Relaxed structures from a DFT study of F on O's site in amorphous In-Ga-Zn oxide (In:Ga:Zn = 2:1:1)

They can include metastable forms and reference structures, such as a clean host or a free molecule. Learned potentials proposed many of the starting structures, and made any amorphous part.

A periodic cell (FGa18In36O98Zn18, charge +1), relaxed in r2SCAN:
171
Lattice="13.0108 0 0 0 13.0108 0 0 0 13.0108" pbc="T T T"
In 12.23 0.585 0.201
O 7.334 3.352 0.178
Zn 8.051 5.162 0.236
Zn 5.203 6.308 0.207
O 8.935 6.926 0.223
O 5.803 10.425 0.224
O 11.678 6.857 0.413
Zn 4.275 3.211 0.683
Zn 10.531 11.069 0.695
O 12.827 4.087 0.767
In 1.342 10.71 0.79
O 5.345 1.359 0.899
Ga 7.166 1.673 0.927
Ga 0.209 5.866 1.132
O 6.399 7.589 1.068
O 4.506 4.97 1.342
O 3.228 9.775 1.301
O 9.615 4.73 1.434
Zn 2.414 7.853 1.365
Zn 11.078 3.399 1.497
O 0.584 8.803 1.495
Zn 1.002 2.742 1.657
O 12.321 11.17 1.847
O 2.904 2.429 1.87
In 3.479 0.421 1.954
O 12.862 1.076 2.085
In 10.243 6.763 2.064
Zn 5.983 10.688 2.107
O 1.709 6.255 2.206
O 8.217 1.695 2.427
O 9.709 11.774 2.374
O 10.397 8.844 2.558
O 1.909 11.886 2.559
Zn 12.256 9.379 2.771
In 8.575 3.722 2.915
O 12.117 6 2.888
Ga 0.11 12.473 2.87
In 6.961 7.749 3.024
O 4.77 12.058 2.951
Zn 9.382 0.429 3.141
Ga 4.964 4.922 3.101
O 7.598 9.904 3.067
O 6.497 3.901 3.165
Ga 9.409 10.211 3.311
O 10.632 3.083 3.434
O 8.536 6.393 3.423
O 5.213 9.326 3.385
In 3.305 10.347 3.392
O 0.908 3.461 3.512
O 5.363 6.605 3.81
In 0.857 6.954 3.943
O 2.639 8.306 3.945
O 2.979 0.996 4.224
Ga 2.497 2.851 4.168
In 12.169 4.324 4.267
O 3.882 4.103 4.35
O 12.897 8.719 4.558
O 12.944 12.261 4.649
Ga 4.162 7.688 4.725
Ga 6.382 9.865 4.79
Zn 6.522 3.093 4.881
In 4.753 12.932 4.998
O 9.658 0.546 5.145
O 8.494 3.83 5.073
O 9.967 10.5 5.084
Ga 8.736 5.759 5.164
Zn 1.789 12.709 5.217
O 6.405 1.236 5.339
O 3.251 11.285 5.343
O 7.586 8.571 5.362
O 10.523 5.798 5.46
O 6.374 11.528 5.482
O 0.186 5.784 5.658
In 10.06 2.587 5.794
In 11.29 11.988 5.826
O 5.029 8.975 5.86
O 2.2 3.092 6.096
O 11.982 3.169 6.058
Ga 0.578 9.213 6.134
In 7.844 12.858 6.064
O 4.047 6.581 6.275
In 3.804 4.486 6.543
O 7.62 6.131 6.511
O 5.804 3.721 6.573
In 8.974 9.409 6.672
Ga 11.586 6.408 6.774
O 2.183 8.931 6.908
O 1.217 0.06 6.996
O 4.178 0.473 7.021
In 6.078 7.473 7.049
O 12.497 10.423 7.019
In 0.554 4.108 7.159
In 3.905 10.242 7.169
F 12.936 7.738 7.394
O 8.834 11.447 7.396
O 11.297 0.07 7.639
In 5.513 1.904 7.631
O 10.364 7.995 7.616
In 2.461 1.537 7.683
O 9.194 2.885 7.768
O 7.211 0.658 7.95
In 7.245 4.639 7.936
O 2.28 5.296 8.002
In 2.967 7.286 8.064
O 11.943 5.263 8.218
O 7.527 8.658 8.206
In 0.744 11.632 8.327
O 3.822 3.014 8.414
O 4.687 8.534 8.455
O 0.898 2.591 8.605
O 5.759 5.967 8.558
O 5.454 11.02 8.63
Ga 10.021 12.217 8.622
Zn 12.403 1.364 8.854
Zn 8.812 7.311 8.906
In 11.827 8.987 8.856
O 2.723 10.933 8.855
Ga 8.247 1.871 9.039
O 8.793 5.438 9.134
Zn 7.07 12.138 9.122
O 6.612 2.944 9.165
In 10.29 4.018 9.343
Ga 6.226 9.395 9.428
O 10.72 10.74 9.487
O 0.342 10.103 9.733
O 9.049 0.268 9.763
In 2.803 4.126 9.825
O 2.188 7.836 9.949
Ga 4.203 11.754 9.887
O 0.15 12.869 9.911
Zn 12.797 5.884 9.966
O 3.313 0.411 10.072
O 11.332 2.346 10.127
Ga 2.133 9.67 10.312
O 7.618 10.66 10.275
Zn 5.555 6.545 10.357
O 12.018 7.602 10.463
O 8.646 2.837 10.643
O 0.993 4.594 10.682
O 9.097 8.031 10.727
O 3.792 5.685 10.799
O 5.771 12.616 10.791
O 11.183 4.958 11.026
O 6.076 8.361 10.966
In 9.562 10.036 11.045
O 3.805 10.342 11.087
Zn 12.245 11.367 11.078
In 6.602 3.597 11.218
In 1.678 0.327 11.359
Ga 2.605 6.869 11.519
In 9.648 1.264 11.63
O 4.572 2.999 11.668
In 12.526 3.405 11.674
In 10.389 6.704 11.717
O 6.582 5.615 11.84
In 4.623 0.942 11.878
O 1.548 9.494 12.063
O 11.346 9.881 12.23
In 7.115 11.647 12.161
O 10.723 12.498 12.192
O 0.742 1.868 12.348
In 12.843 8.382 12.436
In 7.515 8.329 12.509
O 0.476 12.049 12.485
O 1.152 6.67 12.595
O 7.887 0.495 12.682
Ga 4.238 9.558 12.713
O 3.802 7.704 12.755
O 8.564 10.219 12.869
O 3.137 12.931 12.92
O 10.941 2.25 12.962

A periodic cell (FGa18In36O98Zn18, charge +1), relaxed in HSE06:
171
Lattice="13.0108 0 0 0 13.0108 0 0 0 13.0108" pbc="T T T"
In 12.237 0.609 0.175
O 7.372 3.311 0.184
Zn 8.053 5.134 0.25
Zn 5.198 6.304 0.217
O 8.942 6.895 0.213
O 5.775 10.463 0.248
O 11.675 6.871 0.416
Zn 4.316 3.181 0.714
O 12.823 4.095 0.743
Zn 10.547 11.081 0.705
In 1.339 10.716 0.795
O 5.362 1.317 0.946
Ga 7.176 1.64 0.938
O 6.404 7.6 1.042
Ga 0.197 5.871 1.125
Zn 2.385 7.855 1.331
O 3.214 9.77 1.307
O 4.546 4.948 1.355
Zn 11.065 3.412 1.465
O 9.597 4.734 1.476
O 0.571 8.818 1.477
Zn 1.004 2.743 1.637
O 2.915 2.423 1.914
O 12.324 11.175 1.855
In 3.481 0.411 1.988
O 12.878 1.068 2.05
In 10.232 6.764 2.076
Zn 5.984 10.698 2.129
O 1.683 6.27 2.204
O 8.229 1.667 2.431
O 9.701 11.746 2.389
O 10.4 8.834 2.578
O 1.907 11.871 2.575
Zn 12.255 9.383 2.77
In 8.593 3.674 2.93
O 12.105 5.996 2.878
Ga 0.112 12.482 2.861
In 6.94 7.765 2.994
O 4.756 12.05 2.979
Ga 5.001 4.924 3.109
O 7.601 9.886 3.095
Zn 9.375 0.398 3.172
O 6.533 3.914 3.199
Ga 9.412 10.193 3.337
O 10.65 3.068 3.41
O 8.521 6.454 3.422
O 5.218 9.329 3.4
In 3.31 10.339 3.402
O 0.915 3.461 3.489
O 5.36 6.623 3.788
In 0.847 6.965 3.933
O 2.642 8.309 3.96
Ga 2.523 2.853 4.101
O 2.989 0.994 4.235
In 12.176 4.31 4.223
O 3.9 4.104 4.332
O 12.926 8.731 4.553
O 12.927 12.306 4.639
Ga 4.167 7.691 4.726
Ga 6.386 9.864 4.81
Zn 6.542 3.083 4.909
In 4.763 12.934 5.013
O 8.527 3.836 5.07
Ga 8.714 5.781 5.146
O 9.982 10.507 5.106
O 9.646 0.55 5.171
Zn 1.792 12.685 5.207
O 6.425 1.216 5.31
O 10.49 5.878 5.445
O 7.592 8.604 5.422
O 3.264 11.277 5.356
O 6.38 11.533 5.487
O 0.167 5.787 5.623
In 10.062 2.58 5.8
In 11.308 11.985 5.834
O 5.026 8.974 5.864
O 2.195 3.133 6.048
O 11.963 3.208 6.023
Ga 0.589 9.214 6.137
In 7.83 12.868 6.09
O 4.055 6.579 6.267
In 3.801 4.498 6.499
O 7.54 6.097 6.455
O 5.778 3.7 6.59
Ga 11.585 6.408 6.746
In 8.977 9.437 6.701
O 2.187 8.922 6.915
O 1.239 0.05 6.995
O 4.174 0.529 7.005
In 6.091 7.496 7.05
O 12.535 10.44 7.016
In 0.539 4.131 7.108
In 3.903 10.23 7.18
F 12.908 7.748 7.368
O 8.822 11.462 7.413
O 11.308 0.046 7.642
In 2.437 1.589 7.577
O 10.356 8.049 7.644
In 5.486 1.924 7.692
O 9.231 2.842 7.769
In 7.201 4.665 7.934
O 7.181 0.67 7.97
O 2.266 5.322 7.952
In 2.986 7.292 8.054
O 11.935 5.272 8.185
O 7.527 8.65 8.225
In 0.769 11.643 8.338
O 3.781 3.02 8.415
O 4.686 8.541 8.446
O 0.892 2.619 8.536
O 5.751 5.999 8.556
Ga 10.024 12.217 8.629
O 5.45 11.011 8.652
Zn 12.421 1.37 8.86
Zn 8.832 7.314 8.912
In 11.83 9.005 8.861
O 2.73 10.922 8.866
Ga 8.251 1.871 9.031
O 8.798 5.427 9.058
Zn 7.064 12.138 9.144
O 6.623 2.973 9.166
In 10.276 4.014 9.326
Ga 6.233 9.386 9.434
O 10.717 10.743 9.503
In 2.724 4.164 9.748
O 0.345 10.108 9.724
O 9.053 0.272 9.76
Zn 12.753 5.892 9.934
O 2.205 7.834 9.941
Ga 4.209 11.729 9.918
O 0.177 12.877 9.913
O 3.34 0.372 10.149
O 11.345 2.378 10.102
Ga 2.133 9.661 10.316
O 7.629 10.65 10.281
Zn 5.539 6.518 10.37
O 12.015 7.619 10.465
O 8.641 2.815 10.643
O 0.954 4.605 10.655
O 9.112 8.017 10.739
O 3.755 5.652 10.782
O 5.781 12.586 10.826
O 11.154 4.969 11.005
O 6.091 8.341 10.961
In 9.565 10.021 11.048
O 3.801 10.319 11.104
Zn 12.257 11.368 11.084
In 6.614 3.563 11.241
In 1.689 0.33 11.38
Ga 2.601 6.861 11.51
In 9.622 1.248 11.643
O 4.65 2.932 11.73
In 12.507 3.415 11.652
In 10.406 6.708 11.73
O 6.574 5.58 11.844
In 4.638 0.892 11.927
O 1.526 9.51 12.059
O 11.342 9.888 12.229
In 7.12 11.61 12.169
O 10.73 12.514 12.207
O 0.732 1.881 12.316
In 12.839 8.392 12.436
In 7.535 8.284 12.482
O 0.481 12.061 12.494
O 1.154 6.687 12.598
O 7.891 0.455 12.697
O 3.798 7.698 12.744
Ga 4.239 9.554 12.734
O 10.935 2.256 12.93
O 8.545 10.173 12.852
O 3.121 12.953 12.97

A periodic cell (FGa18In36O98Zn18, charge -1), relaxed in r2SCAN:
171
Lattice="13.0108 0 0 0 13.0108 0 0 0 13.0108" pbc="T T T"
Zn 5.106 6.164 0.085
In 12.269 0.537 0.191
O 5.994 10.163 0.176
O 7.278 3.416 0.262
Zn 7.918 5.383 0.376
O 9.053 7.109 0.366
O 11.756 6.973 0.534
In 1.74 10.915 0.521
Zn 4.307 3.203 0.622
Zn 10.459 11.133 0.695
O 12.859 4.13 0.759
O 5.367 1.253 0.905
Ga 7.173 1.7 0.94
O 6.558 7.148 0.995
Ga 0.233 5.908 1.15
O 3.499 9.91 1.177
O 9.582 4.786 1.406
O 4.448 4.932 1.363
O 0.799 9.134 1.386
Zn 11.072 3.443 1.452
Zn 1.046 2.794 1.645
Zn 2.504 8.011 1.591
O 2.923 2.409 1.702
O 12.192 11.469 1.744
In 3.471 0.448 1.946
O 12.899 1.218 1.999
Zn 5.306 10.5 1.965
In 10.315 6.818 2.171
O 1.574 6.438 2.303
O 8.229 1.703 2.434
O 9.608 11.707 2.443
O 1.846 12.05 2.39
Zn 12.505 9.707 2.681
O 10.743 8.868 2.765
Ga 0.077 12.62 2.846
In 8.614 3.741 2.917
In 6.989 7.639 2.947
O 12.077 5.901 2.985
O 4.562 11.974 3.002
Ga 4.972 4.878 3.102
Zn 9.31 0.372 3.167
O 6.522 3.882 3.172
O 7.825 9.593 3.16
O 5.377 9.127 3.326
O 10.654 3.082 3.388
Ga 9.546 10.128 3.405
O 1.001 3.439 3.525
O 8.605 6.376 3.494
In 2.777 10.48 3.569
O 2.773 8.382 3.7
O 5.408 6.53 3.816
In 0.622 7.061 4.083
O 2.995 1.019 4.215
O 0.693 10.281 4.209
Ga 2.518 2.841 4.299
In 12.231 4.179 4.275
O 3.919 4.062 4.382
Ga 4.26 7.791 4.576
O 12.816 12.905 4.614
Ga 6.512 9.832 4.673
Zn 6.551 3.104 4.902
In 4.741 12.897 5.011
O 8.534 3.821 5.087
O 9.597 0.549 5.153
Ga 8.761 5.756 5.243
O 9.968 10.54 5.201
Zn 1.693 12.87 5.237
O 6.438 11.533 5.31
O 6.361 1.247 5.368
O 3.193 11.412 5.436
O 10.528 5.867 5.578
O 7.548 8.592 5.6
O 0.225 5.52 5.746
Ga 0.609 9.181 5.724
In 10.05 2.528 5.84
O 5.017 9.067 5.786
In 11.416 11.958 5.764
O 11.983 3.061 6.088
In 7.825 12.852 6.06
O 2.273 3.023 6.19
O 4.023 6.651 6.18
O 7.546 6.095 6.508
O 5.804 3.733 6.589
In 3.832 4.543 6.553
Ga 11.766 6.168 6.809
In 8.944 9.454 6.815
O 2.102 9.001 6.861
O 12.512 10.319 6.871
O 1.208 0.084 7.049
In 6.063 7.541 7.02
O 4.226 0.439 7.075
In 3.886 10.24 7.13
In 0.595 3.946 7.227
O 8.689 11.458 7.53
O 11.263 0.052 7.579
In 5.533 1.916 7.629
F 12.893 7.512 7.567
O 9.221 2.866 7.801
O 10.228 8.126 7.812
In 2.54 1.44 7.853
In 2.88 7.326 7.922
O 7.207 0.659 7.962
In 7.193 4.678 7.984
O 2.33 5.286 8.001
In 0.75 11.5 8.197
O 11.958 5.096 8.318
O 4.627 8.555 8.422
O 7.436 8.609 8.358
O 3.856 3.003 8.482
O 5.66 5.987 8.537
O 5.488 11.017 8.604
Ga 10.033 12.217 8.612
O 0.941 2.499 8.702
Zn 12.38 1.308 8.82
In 11.857 8.948 8.802
O 2.745 10.952 8.834
Ga 8.253 1.858 9.042
Zn 8.791 7.318 9.013
Zn 7.168 12.035 9.048
O 6.636 2.952 9.179
O 8.764 5.431 9.158
In 10.278 4.024 9.393
Ga 6.128 9.373 9.484
O 10.746 10.753 9.482
O 0.377 10.032 9.652
O 9.066 0.265 9.764
In 2.847 4.175 9.841
Ga 4.254 11.767 9.841
O 0.142 12.78 9.784
O 2.254 7.779 9.91
O 3.334 0.424 10.007
Zn 12.782 5.912 10.031
O 11.347 2.334 10.114
Ga 2.191 9.628 10.2
Zn 5.536 6.531 10.346
O 7.6 10.621 10.341
O 12.002 7.623 10.515
O 8.667 2.824 10.66
O 1.009 4.602 10.665
O 5.765 12.579 10.838
O 9.017 8.001 10.86
O 3.815 5.648 10.973
In 9.587 9.998 11.025
O 3.904 10.299 10.981
Zn 12.237 11.341 11.004
O 11.164 4.98 11.099
O 5.934 8.372 11.084
In 1.636 0.348 11.204
In 6.687 3.571 11.255
Ga 2.573 6.877 11.55
In 9.695 1.265 11.622
O 4.643 2.946 11.668
In 12.539 3.408 11.666
O 6.608 5.593 11.766
In 10.448 6.762 11.843
In 4.609 0.898 11.897
O 1.665 9.492 11.949
O 11.372 9.894 12.207
In 7.161 11.658 12.199
O 10.736 12.511 12.163
O 0.751 1.848 12.25
O 0.496 12.04 12.347
In 12.924 8.492 12.489
Ga 4.412 9.374 12.492
O 1.09 6.675 12.556
In 7.524 8.403 12.604
O 7.902 0.536 12.676
O 3.765 7.646 12.841
O 10.989 2.255 12.943
O 8.668 10.291 12.883
O 3.099 12.825 12.867

A periodic cell (FGa18In36O98Zn18, charge -1), relaxed in HSE06:
171
Lattice="13.0108 0 0 0 13.0108 0 0 0 13.0108" pbc="T T T"
Zn 5.117 6.17 0.12
In 12.275 0.553 0.179
O 6.008 10.16 0.175
O 7.292 3.386 0.271
Zn 7.922 5.371 0.384
O 9.069 7.096 0.371
O 11.763 6.978 0.546
In 1.768 10.912 0.503
Zn 4.356 3.168 0.642
O 12.87 4.135 0.736
Zn 10.452 11.141 0.702
O 5.392 1.191 0.927
Ga 7.187 1.67 0.942
O 6.578 7.166 0.987
Ga 0.242 5.912 1.117
O 3.515 9.895 1.127
Zn 11.056 3.468 1.399
O 9.56 4.783 1.428
O 4.494 4.901 1.374
O 0.8 9.164 1.366
Zn 1.076 2.777 1.59
Zn 2.486 8.039 1.618
O 2.953 2.377 1.706
O 12.171 11.48 1.764
In 3.483 0.422 1.951
O 12.929 1.209 1.972
Zn 5.278 10.481 1.959
In 10.308 6.818 2.185
O 1.517 6.472 2.316
O 8.229 1.687 2.439
O 1.849 12.034 2.385
O 9.597 11.685 2.463
Zn 12.519 9.725 2.678
O 10.766 8.855 2.785
Ga 0.085 12.623 2.834
In 8.637 3.708 2.933
In 6.993 7.648 2.935
O 12.032 5.857 3.006
O 4.537 11.951 3.022
Ga 5.011 4.878 3.111
Zn 9.295 0.349 3.19
O 6.564 3.902 3.224
O 7.864 9.564 3.215
O 10.673 3.042 3.325
O 5.422 9.133 3.331
Ga 9.577 10.115 3.434
O 1.043 3.41 3.482
O 8.595 6.399 3.486
In 2.767 10.508 3.606
O 2.808 8.434 3.674
O 5.396 6.551 3.778
In 0.519 7.042 4.082
O 3.011 1.007 4.221
In 12.266 4.081 4.189
O 0.697 10.289 4.229
Ga 2.554 2.825 4.266
O 3.934 4.057 4.364
Ga 4.27 7.811 4.561
O 12.818 12.901 4.604
Ga 6.534 9.838 4.685
Zn 6.578 3.11 4.945
In 4.75 12.9 5.026
O 8.608 3.854 5.095
O 9.552 0.565 5.171
Ga 8.737 5.804 5.243
O 10.009 10.544 5.225
Zn 1.694 12.87 5.242
O 6.448 11.546 5.305
O 6.364 1.246 5.367
O 3.205 11.422 5.464
O 0.166 5.469 5.696
O 10.422 6.231 5.657
O 7.551 8.625 5.658
Ga 0.624 9.163 5.719
O 5.017 9.073 5.783
In 11.473 11.922 5.782
In 10.036 2.496 5.871
O 11.947 3.086 6.036
In 7.802 12.869 6.088
O 2.277 3.037 6.157
O 4.025 6.656 6.159
O 7.42 6.051 6.428
In 3.823 4.562 6.498
O 5.765 3.72 6.611
Ga 11.756 6.121 6.776
In 8.947 9.489 6.835
O 2.11 8.97 6.851
O 12.559 10.326 6.878
In 6.06 7.564 7.022
O 1.215 0.08 7.056
O 4.22 0.483 7.067
In 3.878 10.222 7.132
In 0.579 3.93 7.171
F 12.811 7.509 7.537
O 8.681 11.483 7.543
O 11.272 0.033 7.57
In 5.509 1.935 7.68
In 2.527 1.461 7.816
O 9.254 2.825 7.815
O 2.322 5.294 7.94
In 2.903 7.322 7.911
O 10.17 8.277 7.949
O 7.177 0.671 7.986
In 7.138 4.718 7.987
In 0.769 11.509 8.216
O 11.944 5.064 8.282
O 4.609 8.564 8.412
O 7.401 8.592 8.381
O 3.819 2.987 8.519
O 5.637 6.024 8.548
O 0.923 2.512 8.642
O 5.483 11.009 8.62
Ga 10.034 12.226 8.616
Zn 12.383 1.305 8.834
In 11.869 8.97 8.825
O 2.748 10.937 8.83
Ga 8.245 1.863 9.043
Zn 8.78 7.338 9.044
O 8.768 5.435 9.075
Zn 7.162 12.028 9.06
O 6.645 2.987 9.177
In 10.254 4.025 9.388
Ga 6.114 9.366 9.493
O 10.766 10.8 9.522
O 0.389 10.036 9.646
O 9.07 0.28 9.76
In 2.78 4.21 9.776
O 0.17 12.791 9.793
O 2.263 7.767 9.896
Ga 4.252 11.748 9.856
O 3.343 0.392 10.048
Zn 12.733 5.907 9.995
O 11.345 2.355 10.099
Ga 2.197 9.611 10.192
O 7.617 10.615 10.347
Zn 5.514 6.511 10.373
O 11.999 7.625 10.521
O 0.967 4.603 10.632
O 8.659 2.814 10.664
O 3.774 5.616 10.94
O 9.019 7.996 10.896
O 5.768 12.546 10.862
In 9.597 9.986 11.014
O 3.905 10.273 10.974
Zn 12.241 11.352 11.021
O 11.132 4.989 11.086
O 5.936 8.369 11.096
In 1.649 0.347 11.222
In 6.693 3.55 11.275
Ga 2.574 6.871 11.54
In 9.687 1.256 11.621
In 12.524 3.409 11.641
O 4.712 2.883 11.712
O 6.596 5.566 11.777
In 4.627 0.856 11.922
In 10.466 6.772 11.861
O 1.652 9.498 11.933
O 0.747 1.858 12.226
O 11.375 9.889 12.199
In 7.175 11.637 12.2
O 10.747 12.53 12.183
O 0.508 12.052 12.363
O 1.092 6.686 12.547
In 12.929 8.502 12.492
Ga 4.444 9.347 12.474
In 7.547 8.4 12.602
O 7.916 0.509 12.678
O 3.776 7.623 12.816
O 10.995 2.261 12.907
O 8.679 10.276 12.867
O 3.102 12.818 12.885
